Relaxed structures from a DFT study of an N vacancy near the interface of Si3N4 on the polar faces of GaN

They can include metastable forms and reference structures, such as a clean host or a free molecule. Learned potentials proposed many of the starting structures, and made any amorphous part.

A reaction's end (Ga75H22N145Si50, charge +2), relaxed in r2SCAN:
292
Lattice="11.4786 0 0 -0.4415 11.4701 0 -0.2932 -0.2245 23.9293" pbc="T T T"
H 7.197 10.265 0.012
N 10.226 1.145 0.301
Ga 8.9 2.539 0.486
N 0.031 6.622 0.548
N 9.194 4.447 0.619
N 1.695 0.421 0.839
N 3.851 2.706 0.842
N 0.747 3.551 0.832
N 6.13 4.976 0.759
N 2.166 8.854 0.827
N 10.536 9.624 0.786
N 4.319 11.103 0.785
N 3.05 5.767 0.855
N 8.3 7.334 0.927
N 5.259 8.079 0.889
N 7.411 10.395 0.993
N 7.15 2.018 1.108
Ga 0.413 1.66 1.349
Ga 9.23 10.95 1.307
Ga 10.959 4.881 1.425
Ga 4.735 6.272 1.42
Ga 1.78 7.026 1.373
Ga 10.131 7.832 1.356
Ga 0.837 10.172 1.39
Ga 6.507 0.182 1.497
Ga 3.368 0.895 1.473
Ga 5.622 3.248 1.459
Ga 2.57 4.086 1.473
Ga 7.841 5.543 1.473
Ga 3.907 9.332 1.496
Ga 6.997 8.591 1.561
H 7.518 2.15 2.065
N 0.282 1.742 3.32
N 10.913 4.798 3.338
N 1.666 7.073 3.35
N 10.083 7.847 3.311
N 9.18 10.985 3.284
N 6.518 0.212 3.424
N 3.442 0.943 3.415
N 5.652 3.237 3.395
N 2.55 3.99 3.405
N 7.87 5.488 3.384
N 4.802 6.303 3.383
N 3.893 9.359 3.41
N 0.79 10.119 3.357
N 6.992 8.597 3.46
Ga 1.637 0.442 4.003
Ga 10.012 1.287 4.034
Ga 0.776 3.501 4.007
Ga 9.171 4.167 4.029
Ga 3.003 5.8 4.001
Ga -0.084 6.589 4.028
Ga 8.343 7.308 4.03
Ga 2.095 8.851 4.03
Ga 10.506 9.656 3.985
Ga 7.442 10.41 4.032
Ga 6.949 1.976 4.138
Ga 3.863 2.721 4.063
Ga 6.085 5.029 4.051
Ga 5.212 8.075 4.07
Ga 4.301 11.145 4.087
N 10.502 9.644 5.933
N 1.661 0.453 5.961
N 10.064 1.22 5.979
N 6.972 1.973 6.031
N 3.88 2.735 5.994
N 0.788 3.5 5.952
N 9.191 4.255 5.963
N 6.094 5.021 5.975
N 3.003 5.796 5.951
N -0.088 6.57 5.962
N 8.323 7.328 5.958
N 5.207 8.087 5.993
N 2.107 8.868 5.969
N 7.431 10.405 5.967
N 4.32 11.151 6.012
Ga 3.419 0.956 6.648
Ga 0.361 1.727 6.648
Ga 2.551 4.019 6.622
Ga 10.965 4.78 6.611
Ga 7.863 5.544 6.591
Ga 4.762 6.295 6.62
Ga 1.691 7.077 6.605
Ga 10.084 7.869 6.612
Ga 6.986 8.609 6.594
Ga 3.87 9.356 6.629
Ga 0.786 10.143 6.635
Ga 9.194 10.899 6.635
Ga 6.53 0.171 6.657
Ga 8.75 2.485 6.652
Ga 5.631 3.253 6.653
N 7.865 5.557 8.514
N 1.703 7.08 8.537
N 6.984 8.619 8.526
N 6.529 0.18 8.592
N 3.429 0.959 8.589
N 0.373 1.722 8.607
N 8.744 2.489 8.578
N 5.646 3.233 8.578
N 2.56 4.011 8.568
N 10.978 4.782 8.551
N 4.774 6.282 8.555
N 10.096 7.898 8.552
N 3.877 9.349 8.558
N 0.802 10.142 8.595
N 9.199 10.902 8.581
Ga 8.323 7.348 9.137
Ga 10.076 1.217 9.224
Ga 6.975 1.97 9.221
Ga 3.875 2.742 9.246
Ga 9.193 4.299 9.155
Ga 6.114 5.016 9.186
Ga 2.999 5.794 9.214
Ga -0.067 6.595 9.151
Ga 5.221 8.076 9.157
Ga 2.119 8.85 9.234
Ga 7.433 10.384 9.214
Ga 4.296 11.13 9.204
Ga 1.691 0.434 9.304
Ga 0.818 3.508 9.264
Ga 10.533 9.672 9.3
N 8.339 7.372 11.045
N 9.191 4.338 11.068
N 6.134 4.98 11.125
N -0.065 6.629 11.064
N 5.241 8.043 11.085
N 4.266 11.087 11.131
N 10.057 1.236 11.154
N 6.984 1.954 11.175
N 3.885 2.749 11.19
N 2.999 5.795 11.152
N 2.14 8.824 11.182
N 7.424 10.388 11.17
N 1.708 0.423 11.278
N 0.82 3.522 11.252
N 10.548 9.737 11.322
Ga 6.468 0.147 11.727
Ga 8.766 2.56 11.711
Ga 10.954 4.864 11.667
Ga 7.863 5.62 11.733
Ga 4.789 6.249 11.716
Ga 10.088 7.892 11.74
Ga 6.994 8.582 11.715
Ga 5.659 3.212 11.791
Ga 1.67 7.044 11.823
Ga 3.925 9.275 11.764
Ga 3.479 0.957 11.887
Ga 0.343 1.707 11.871
Ga 2.597 4.048 11.939
Ga 9.122 10.993 11.887
Ga 0.925 10.095 12.013
H 0.2 1.521 13.408
H 3.755 1.114 13.463
N 6.105 -0.012 13.557
N 8.944 2.949 13.558
N 10.795 5.196 13.596
N 8.083 5.774 13.645
N 5.018 6.099 13.606
N 10.004 7.816 13.636
N 6.99 8.282 13.602
N 1.409 7.116 13.746
N 4.068 8.672 13.75
N 2.96 4.271 13.807
N 9.032 -0.015 13.934
N 5.587 3.129 13.874
N 1.589 9.804 13.947
H -0.01 4.534 14.01
H 6.561 3.379 14.087
Si 9.15 4.569 14.091
H 4.27 9.612 14.128
Si 8.408 7.416 14.153
Si 5.505 7.604 14.199
Si -0.211 6.832 14.267
H 0.457 2.669 14.448
Si 4.568 4.645 14.359
Si 2.395 8.324 14.481
H 9.334 10.958 14.48
Si 5.612 1.325 14.579
Si 6.968 11.163 14.619
Si 8.841 1.707 14.712
N 0.565 3.395 15.163
Si 0.925 10.598 15.232
N 7.266 1.363 15.287
Si 2.188 3.901 15.274
N 1.55 0.807 15.486
N 10.697 10.645 15.646
N 9.207 4.323 15.76
N 4.67 0.457 15.91
N 10.107 1.832 15.904
N 3.386 2.741 15.86
N 5.705 7.638 15.912
N 8.48 7.854 15.86
N 6.601 10.164 15.931
N -0.373 6.784 16.02
N 4.729 4.836 16.09
Si -0.076 0.809 16.238
Si 10.621 3.457 16.172
N 2.817 8.033 16.176
Si 3.041 1.175 16.275
H 9.052 5.119 16.364
N 1.968 5.247 16.41
Si 7.049 8.579 16.439
Si 9.82 7.584 16.892
Si 4.389 7.924 16.903
N 1.311 10.034 16.882
Si 5.281 10.856 16.909
Si 4.563 3.345 16.979
H 6.443 2.058 17.06
Si 3.467 5.393 17.201
Si 0.515 5.75 17.152
Si -0.344 10.198 17.264
N 4.263 9.573 17.537
N 11.082 4.21 17.614
Si 2.525 9.167 17.591
N 5.725 2.368 17.724
N 2.615 1.348 17.927
H 6.808 6.063 17.865
N 10.33 8.919 17.923
N -0.115 0.322 17.964
N 9.407 6.444 18.096
N 4.079 6.695 18.109
N 6.87 0.116 18.165
N 3.532 4.007 18.209
N 7.102 8.76 18.155
H 2.058 0.611 18.332
H 8.78 2.142 18.544
N 0.619 6.739 18.6
Si 7.939 6.01 18.804
Si 2.697 2.734 18.921
Si 7.392 10.357 18.862
Si 10.065 3.894 19.035
Si 5.935 1.267 19.13
N 9.633 2.207 19.097
Si 10.381 0.69 19.339
N 8.359 4.437 19.34
N 2.125 8.85 19.336
Si 10.576 6.516 19.374
N 9.001 10.681 19.469
Si 10.137 9.31 19.616
Si 6.513 8.133 19.714
Si 4.285 6.278 19.821
Si 1.622 7.271 19.938
N 5.004 -0.066 19.958
N 1.324 3.039 19.953
N 3.819 2.301 20.132
N 10.925 4.973 20.083
N 5.445 4.895 20.187
N 2.577 5.861 20.287
N 7.514 6.88 20.269
N 9.922 7.793 20.311
N 4.91 7.925 20.279
N 6.656 9.765 20.313
N 6.422 2.454 20.386
Si 7.111 4.04 20.412
N 2.172 0.318 20.51
Si 1.134 4.66 20.595
N -0.008 9.896 20.588
Si 1.734 10.063 20.574
Si 3.802 0.739 20.793
Si 4.907 3.359 20.76
Si 4.792 9.731 20.795
N 11.029 0.964 21.049
Si 1.172 1.612 21.015
H -0.366 10.705 21.101
Si 8.711 7.433 21.457
H 0.178 8.238 21.529
H 7.648 0.963 21.604
N 0.721 7.374 21.574
N 3.151 9.875 21.681
Si 7.259 10.116 21.909
N 8.352 0.354 22.046
N 7.361 4.297 22.173
Si 9.853 1.226 22.331
N 0.756 4.818 22.316
N 9.56 6.079 22.349
N 8.239 8.803 22.335
N 4.533 3.629 22.425
N 5.543 10.147 22.409
N 4.106 0.941 22.48
N 1.681 2.293 22.533
N 10.058 3.014 22.526
H 5.498 6.146 22.575
Si -0.144 6.252 22.647
Si 8.974 4.485 22.759
Si 5.777 4.743 22.928
Si 4.057 10.818 22.948
Si 3.433 2.4 23.04
Si 0.397 3.345 23.043
H 1.927 8.622 23.734
H 10.161 9.383 23.693
H 7.953 7.247 23.844
H 4.999 7.908 23.798

A reaction's end (Ga75H22N145Si50, charge +2), relaxed in HSE06:
292
Lattice="11.4786 0 0 -0.4415 11.4701 0 -0.2932 -0.2245 23.9293" pbc="T T T"
H 7.189 10.288 0.015
N 10.18 1.192 0.337
N 0.022 6.622 0.539
N 9.184 4.406 0.628
Ga 8.745 2.491 0.666
N 3.849 2.712 0.838
N 0.75 3.557 0.818
N 6.128 4.977 0.755
N 2.158 8.856 0.827
N 10.527 9.632 0.788
N 4.314 11.096 0.777
N 1.681 0.429 0.87
N 3.048 5.772 0.882
N 8.299 7.337 0.926
N 5.256 8.076 0.89
N 7.405 10.397 0.996
N 7.057 1.991 1.054
Ga 0.396 1.678 1.323
Ga 10.127 7.832 1.34
Ga 9.216 10.963 1.284
Ga 3.375 0.9 1.445
Ga 5.673 3.207 1.43
Ga 10.951 4.872 1.391
Ga 7.84 5.539 1.443
Ga 4.743 6.263 1.409
Ga 1.773 7.028 1.36
Ga 0.831 10.174 1.385
Ga 6.526 0.241 1.465
Ga 2.574 4.079 1.454
Ga 6.991 8.6 1.548
Ga 3.906 9.336 1.481
N 0.304 1.752 3.316
N 10.932 4.813 3.322
N 1.669 7.08 3.345
N 10.082 7.84 3.307
N 9.179 10.97 3.282
N 6.5 0.169 3.416
N 3.456 0.946 3.404
N 5.613 3.268 3.389
N 2.535 3.999 3.398
N 7.862 5.506 3.371
N 4.804 6.307 3.382
N 3.885 9.348 3.402
N 0.788 10.118 3.359
N 6.987 8.603 3.455
H 8.896 2.577 3.643
Ga 1.668 0.439 3.983
Ga 0.78 3.511 4.009
Ga 6.078 5.037 4.049
Ga 3.006 5.805 3.984
Ga -0.066 6.604 4.02
Ga 8.332 7.332 4.022
Ga 2.096 8.849 4.025
Ga 10.514 9.63 3.98
Ga 7.434 10.406 4.03
Ga 10.172 1.14 4.088
Ga 6.733 1.918 4.081
Ga 3.831 2.735 4.05
Ga 9.226 4.364 4.068
Ga 5.209 8.075 4.062
Ga 4.284 11.118 4.074
N 3.004 5.798 5.943
N 10.503 9.643 5.93
N 1.663 0.455 5.951
N 10.073 1.214 5.984
N 6.977 1.976 5.96
N 3.88 2.736 5.986
N 0.787 3.503 5.953
N 9.197 4.269 5.964
N 6.098 5.026 5.974
N -0.087 6.572 5.957
N 8.324 7.331 5.954
N 5.208 8.09 5.989
N 2.108 8.869 5.966
N 7.436 10.405 5.966
N 4.32 11.151 6.004
Ga 6.533 0.173 6.642
Ga 3.423 0.956 6.642
Ga 8.742 2.487 6.618
Ga 5.634 3.256 6.636
Ga 2.557 4.024 6.619
Ga 10.979 4.787 6.625
Ga 7.855 5.557 6.601
Ga 4.76 6.299 6.616
Ga 1.695 7.079 6.603
Ga 10.085 7.868 6.613
Ga 6.983 8.61 6.594
Ga 3.871 9.357 6.628
Ga 0.789 10.144 6.63
Ga 9.192 10.884 6.648
Ga 0.379 1.732 6.658
N 8.742 2.49 8.545
N 7.866 5.559 8.517
N 1.703 7.08 8.535
N 6.984 8.62 8.526
N 6.533 0.185 8.577
N 3.43 0.958 8.583
N 0.375 1.723 8.607
N 5.651 3.231 8.561
N 2.562 4.012 8.564
N 10.98 4.784 8.555
N 4.775 6.282 8.551
N 10.096 7.898 8.551
N 3.879 9.349 8.555
N 0.801 10.142 8.59
N 9.2 10.901 8.584
Ga 8.324 7.35 9.141
Ga 10.073 1.22 9.216
Ga 6.976 1.972 9.213
Ga 3.878 2.742 9.239
Ga 9.193 4.296 9.151
Ga 6.112 5.014 9.184
Ga 3 5.795 9.215
Ga -0.065 6.598 9.155
Ga 5.221 8.075 9.158
Ga 2.12 8.851 9.232
Ga 7.43 10.386 9.216
Ga 4.299 11.131 9.2
Ga 1.693 0.431 9.3
Ga 0.824 3.51 9.266
Ga 10.536 9.671 9.305
N 8.338 7.37 11.046
N 10.054 1.238 11.143
N 9.192 4.334 11.062
N 6.134 4.976 11.121
N -0.067 6.628 11.065
N 5.24 8.039 11.085
N 4.27 11.083 11.126
N 6.985 1.956 11.165
N 3.887 2.748 11.182
N 0.822 3.523 11.247
N 2.999 5.796 11.151
N 2.139 8.824 11.179
N 7.422 10.388 11.171
N 1.706 0.418 11.266
N 10.546 9.736 11.322
Ga 6.467 0.151 11.731
Ga 8.766 2.559 11.712
Ga 10.954 4.862 11.668
Ga 7.864 5.617 11.732
Ga 4.79 6.245 11.72
Ga 10.085 7.89 11.745
Ga 6.992 8.579 11.719
Ga 5.657 3.209 11.792
Ga 1.669 7.045 11.826
Ga 3.924 9.271 11.763
Ga 3.478 0.953 11.88
Ga 0.345 1.705 11.859
Ga 2.601 4.048 11.938
Ga 9.12 10.996 11.885
Ga 0.925 10.094 12.016
H 0.203 1.512 13.401
H 3.716 1.101 13.455
N 6.112 0.014 13.562
N 8.946 2.948 13.556
N 10.799 5.191 13.595
N 8.086 5.766 13.64
N 5.021 6.089 13.607
N 9.998 7.807 13.636
N 6.987 8.27 13.602
N 1.401 7.122 13.744
N 4.063 8.666 13.746
N 2.958 4.273 13.807
N 9.034 -0.007 13.938
N 5.585 3.122 13.879
N 1.581 9.805 13.949
H -0.012 4.529 14.016
H 6.556 3.379 14.09
Si 9.157 4.566 14.089
H 4.268 9.6 14.131
Si 8.403 7.406 14.156
Si 5.5 7.596 14.2
Si -0.217 6.828 14.269
Si 4.561 4.639 14.366
H 0.467 2.66 14.465
Si 2.389 8.327 14.483
H 9.333 10.97 14.487
Si 5.629 1.339 14.6
Si 6.971 11.176 14.626
Si 8.852 1.713 14.718
N 0.569 3.397 15.165
Si 0.923 10.599 15.239
N 7.277 1.368 15.298
Si 2.19 3.909 15.279
N 1.551 0.806 15.494
N 10.698 10.651 15.652
N 9.214 4.318 15.754
N 4.677 0.471 15.91
N 10.12 1.835 15.904
N 3.387 2.746 15.856
N 5.702 7.64 15.909
N 8.475 7.848 15.86
N 6.6 10.168 15.928
N -0.381 6.779 16.017
N 4.719 4.835 16.094
Si 10.628 3.459 16.174
N 2.816 8.036 16.174
Si -0.07 0.808 16.253
Si 3.043 1.181 16.277
H 9.052 5.107 16.364
N 1.963 5.25 16.412
Si 7.045 8.581 16.435
Si 9.816 7.579 16.893
Si 4.388 7.928 16.901
N 1.307 10.031 16.881
Si 5.284 10.862 16.912
Si 4.554 3.346 16.986
H 6.433 2.054 17.068
Si 3.46 5.396 17.204
Si 0.505 5.75 17.154
Si -0.346 10.197 17.27
N 4.258 9.577 17.523
N 11.079 4.216 17.615
Si 2.525 9.166 17.588
N 5.711 2.362 17.725
N 2.609 1.357 17.923
H 6.811 6.065 17.867
N 10.325 8.914 17.92
N -0.117 0.317 17.973
N 9.41 6.437 18.095
N 4.076 6.7 18.106
N 6.857 0.118 18.167
N 3.527 4.01 18.213
N 7.095 8.765 18.151
H 2.052 0.621 18.328
H 8.779 2.147 18.587
N 0.616 6.745 18.592
Si 7.942 6.008 18.806
Si 2.699 2.733 18.928
Si 7.385 10.36 18.861
Si 10.072 3.898 19.042
Si 5.918 1.272 19.138
N 9.652 2.212 19.104
N 8.366 4.437 19.343
N 2.128 8.85 19.328
Si 10.383 0.688 19.359
Si 10.579 6.519 19.374
N 8.998 10.679 19.462
Si 10.131 9.308 19.611
Si 6.513 8.131 19.71
Si 4.286 6.28 19.817
Si 1.62 7.272 19.928
N 5.003 -0.069 19.958
N 1.33 3.044 19.96
N 3.833 2.289 20.121
N 10.938 4.981 20.081
N 5.444 4.898 20.19
N 2.577 5.867 20.276
N 7.512 6.876 20.263
N 9.915 7.792 20.311
N 4.91 7.927 20.272
N 6.657 9.761 20.31
N 6.421 2.463 20.38
Si 7.112 4.047 20.417
N 2.166 0.32 20.5
Si 1.144 4.669 20.596
N -0.007 9.897 20.573
Si 1.734 10.065 20.562
Si 3.796 0.728 20.795
Si 4.91 3.356 20.758
Si 4.797 9.735 20.792
Si 1.167 1.613 21.02
N 11.026 0.954 21.074
H -0.365 10.707 21.084
Si 8.707 7.419 21.456
H 0.162 8.231 21.495
N 0.71 7.372 21.553
H 7.616 0.953 21.732
N 3.155 9.888 21.667
Si 7.269 10.111 21.902
N 8.37 0.331 22.047
N 7.369 4.296 22.168
N 0.776 4.83 22.315
N 9.556 6.06 22.35
N 8.231 8.786 22.334
Si 9.84 1.253 22.364
N 4.531 3.627 22.418
N 5.547 10.148 22.401
N 4.093 0.939 22.478
N 1.683 2.297 22.531
N 10.105 3.033 22.496
H 5.5 6.134 22.569
Si -0.153 6.245 22.626
Si 8.984 4.446 22.767
Si 5.785 4.731 22.921
Si 4.064 10.823 22.942
Si 3.435 2.402 23.036
Si 0.39 3.352 23.02
H 1.916 8.63 23.735
H 10.156 9.385 23.697
H 7.956 7.26 23.844
H 4.999 7.903 23.801

A reaction's end (Ga75H22N145Si50, charge +2), relaxed in HSE06:
292
Lattice="11.4786 0 0 -0.4415 11.4701 0 -0.2932 -0.2245 23.9293" pbc="T T T"
H 7.207 10.279 0.014
N 10.161 1.206 0.405
N 0.026 6.627 0.54
N 9.184 4.409 0.67
N 6.989 1.968 0.815
N 3.835 2.711 0.835
N 0.752 3.56 0.825
N 6.13 4.978 0.753
N 2.158 8.855 0.825
N 10.53 9.632 0.783
N 4.301 11.089 0.775
N 1.681 0.426 0.851
N 3.051 5.773 0.874
N 8.301 7.349 0.922
N 5.259 8.08 0.889
N 7.406 10.401 0.997
Ga 8.848 2.518 1.09
Ga 0.41 1.677 1.343
Ga 10.132 7.836 1.346
Ga 9.225 10.953 1.309
Ga 5.621 3.237 1.432
Ga 10.965 4.889 1.405
Ga 4.741 6.271 1.411
Ga 1.776 7.029 1.362
Ga 0.833 10.174 1.386
Ga 6.492 0.19 1.477
Ga 3.364 0.897 1.451
Ga 2.566 4.087 1.46
Ga 7.839 5.562 1.451
Ga 3.901 9.327 1.487
Ga 6.993 8.6 1.555
N 0.32 1.748 3.32
N 10.947 4.817 3.327
N 1.679 7.082 3.345
N 10.093 7.845 3.307
N 9.195 10.956 3.286
N 6.53 0.211 3.394
N 3.462 0.946 3.399
N 5.665 3.247 3.358
N 2.561 3.995 3.399
N 7.87 5.521 3.369
N 4.811 6.307 3.378
N 3.903 9.36 3.404
N 0.801 10.12 3.356
N 6.995 8.607 3.456
Ga 1.666 0.441 3.991
Ga 10.095 1.218 4.01
Ga 3.869 2.725 4.042
Ga 0.794 3.508 4.005
Ga 9.209 4.279 3.998
Ga 6.094 5.036 4.035
Ga 3.014 5.804 3.987
Ga -0.062 6.603 4.022
Ga 8.347 7.332 4.024
Ga 2.108 8.854 4.026
Ga 10.525 9.64 3.984
Ga 7.449 10.412 4.023
Ga 6.914 1.968 4.056
Ga 5.219 8.077 4.064
Ga 4.309 11.143 4.07
N 10.073 1.223 5.944
N 0.799 3.504 5.946
N 9.202 4.256 5.922
N 3.012 5.799 5.942
N 10.513 9.645 5.93
N 1.674 0.454 5.952
N 6.993 1.979 5.96
N 3.895 2.737 5.975
N 6.104 5.023 5.959
N -0.079 6.575 5.957
N 8.332 7.333 5.952
N 5.217 8.089 5.987
N 2.118 8.87 5.965
N 7.44 10.408 5.956
N 4.334 11.154 5.996
Ga 6.543 0.181 6.633
Ga 3.433 0.959 6.635
Ga 0.376 1.73 6.634
Ga 8.757 2.487 6.614
Ga 5.649 3.252 6.626
Ga 2.566 4.022 6.611
Ga 10.978 4.784 6.601
Ga 7.869 5.549 6.577
Ga 4.77 6.297 6.611
Ga 1.702 7.08 6.601
Ga 10.093 7.871 6.611
Ga 6.992 8.612 6.59
Ga 3.881 9.36 6.623
Ga 0.798 10.145 6.629
Ga 9.202 10.898 6.624
N 8.75 2.491 8.543
N 10.982 4.784 8.539
N 7.873 5.557 8.5
N 4.782 6.282 8.547
N 1.709 7.081 8.533
N 10.101 7.899 8.549
N 6.99 8.621 8.521
N 6.539 0.187 8.571
N 3.438 0.96 8.577
N 0.378 1.723 8.591
N 5.658 3.231 8.553
N 2.569 4.012 8.557
N 3.885 9.351 8.551
N 0.807 10.142 8.588
N 9.205 10.905 8.569
Ga 9.199 4.297 9.143
Ga -0.061 6.596 9.148
Ga 8.328 7.348 9.132
Ga 10.08 1.221 9.209
Ga 6.984 1.973 9.207
Ga 3.885 2.743 9.233
Ga 6.121 5.014 9.175
Ga 3.006 5.795 9.21
Ga 5.226 8.076 9.153
Ga 2.125 8.852 9.23
Ga 7.437 10.389 9.207
Ga 4.306 11.132 9.194
Ga 1.697 0.434 9.29
Ga 0.826 3.509 9.251
Ga 10.539 9.674 9.296
N 8.339 7.37 11.04
N 10.058 1.237 11.139
N 9.195 4.334 11.058
N 6.138 4.976 11.115
N 3.001 5.796 11.148
N -0.064 6.628 11.061
N 5.242 8.039 11.082
N 4.274 11.084 11.121
N 6.988 1.956 11.162
N 3.891 2.749 11.178
N 0.825 3.524 11.237
N 2.141 8.825 11.179
N 7.425 10.388 11.165
N 1.71 0.42 11.26
N 10.547 9.736 11.317
Ga 6.471 0.151 11.727
Ga 8.77 2.559 11.708
Ga 10.957 4.862 11.663
Ga 7.867 5.617 11.727
Ga 4.793 6.244 11.716
Ga 10.087 7.889 11.74
Ga 6.995 8.578 11.714
Ga 5.661 3.21 11.787
Ga 1.67 7.045 11.823
Ga 3.926 9.271 11.759
Ga 3.481 0.954 11.873
Ga 0.349 1.707 11.852
Ga 2.602 4.047 11.932
Ga 9.123 10.996 11.878
Ga 0.925 10.097 12.011
H 0.209 1.517 13.395
H 3.723 1.101 13.451
N 6.111 0.011 13.56
N 8.947 2.946 13.555
N 10.798 5.191 13.592
N 8.086 5.766 13.637
N 5.019 6.087 13.606
N 9.995 7.807 13.634
N 6.984 8.269 13.6
N 1.399 7.123 13.744
N 4.059 8.667 13.745
N 2.953 4.27 13.806
N 9.032 -0.007 13.939
N 5.581 3.122 13.878
H -0.013 4.529 14.014
N 1.572 9.807 13.954
H 6.551 3.379 14.092
Si 9.156 4.566 14.085
H 4.266 9.6 14.129
Si 8.401 7.406 14.154
Si 5.497 7.595 14.198
Si -0.219 6.828 14.268
Si 4.557 4.638 14.365
H 0.461 2.658 14.468
Si 2.384 8.329 14.482
H 9.329 10.97 14.488
Si 5.623 1.337 14.595
Si 6.968 11.175 14.626
Si 8.848 1.712 14.718
N 0.563 3.395 15.167
Si 0.912 10.597 15.247
N 7.272 1.369 15.297
Si 2.184 3.907 15.278
N 1.54 0.804 15.506
N 10.687 10.649 15.667
N 9.21 4.319 15.751
N 4.671 0.47 15.911
N 10.112 1.835 15.912
N 3.379 2.744 15.858
N 5.697 7.64 15.909
N 8.471 7.847 15.861
N 6.596 10.168 15.93
N -0.387 6.779 16.019
N 4.711 4.832 16.095
Si 10.622 3.459 16.175
N 2.81 8.036 16.175
Si -0.081 0.806 16.267
Si 3.036 1.179 16.281
H 9.046 5.107 16.36
N 1.956 5.248 16.414
Si 7.041 8.58 16.436
Si 9.81 7.578 16.896
Si 4.383 7.927 16.901
N 1.298 10.028 16.889
Si 5.277 10.86 16.911
Si 4.546 3.343 16.987
H 6.425 2.052 17.071
Si 3.453 5.393 17.206
Si 0.498 5.748 17.156
Si -0.354 10.196 17.283
N 4.253 9.575 17.527
N 11.071 4.214 17.619
Si 2.519 9.164 17.59
N 5.704 2.361 17.73
N 2.606 1.353 17.931
H 6.804 6.06 17.87
N 10.315 8.912 17.931
N -0.127 0.315 17.99
N 9.403 6.436 18.1
N 4.071 6.698 18.107
N 6.851 0.115 18.17
N 3.52 4.008 18.217
N 7.09 8.763 18.154
H 2.04 0.62 18.328
H 8.791 2.139 18.573
N 0.609 6.742 18.596
Si 7.935 6.003 18.81
Si 2.689 2.731 18.933
Si 7.378 10.357 18.864
Si 10.067 3.894 19.048
Si 5.912 1.268 19.137
N 9.646 2.208 19.119
N 8.36 4.433 19.348
N 2.119 8.849 19.333
Si 10.376 0.685 19.385
Si 10.572 6.517 19.379
N 8.987 10.676 19.479
Si 10.119 9.303 19.623
Si 6.508 8.128 19.714
Si 4.279 6.278 19.818
Si 1.612 7.269 19.932
N 4.993 -0.071 19.961
N 1.32 3.039 19.966
N 3.823 2.291 20.13
N 10.931 4.979 20.086
N 5.441 4.894 20.198
N 2.572 5.865 20.279
N 7.503 6.87 20.268
N 9.905 7.785 20.322
N 4.904 7.925 20.274
N 6.648 9.761 20.315
N 6.418 2.455 20.387
Si 7.113 4.041 20.426
N 2.155 0.32 20.514
Si 1.136 4.667 20.6
N -0.02 9.897 20.581
Si 1.721 10.063 20.566
Si 3.787 0.729 20.798
Si 4.907 3.353 20.761
Si 4.788 9.732 20.791
Si 1.15 1.61 21.032
N 11.007 0.957 21.11
H -0.378 10.704 21.099
Si 8.697 7.404 21.467
H 0.155 8.227 21.499
H 7.652 0.939 21.64
N 0.702 7.369 21.555
N 3.144 9.883 21.669
Si 7.26 10.105 21.91
N 8.354 0.333 22.084
N 7.364 4.282 22.182
N 0.777 4.831 22.319
N 8.214 8.774 22.341
Si 9.815 1.27 22.424
N 4.536 3.618 22.427
N 9.545 6.042 22.366
N 5.535 10.144 22.405
N 4.099 0.939 22.484
N 1.68 2.299 22.536
N 10.113 3.037 22.521
H 5.496 6.139 22.568
Si -0.161 6.24 22.63
Si 8.977 4.418 22.801
Si 5.784 4.736 22.918
Si 4.046 10.811 22.939
Si 3.42 2.401 23.033
Si 0.386 3.355 23.028
H 6.61 1.685 23.725
H 1.919 8.627 23.734
H 10.16 9.387 23.693
H 7.96 7.281 23.842
H 5.003 7.91 23.8
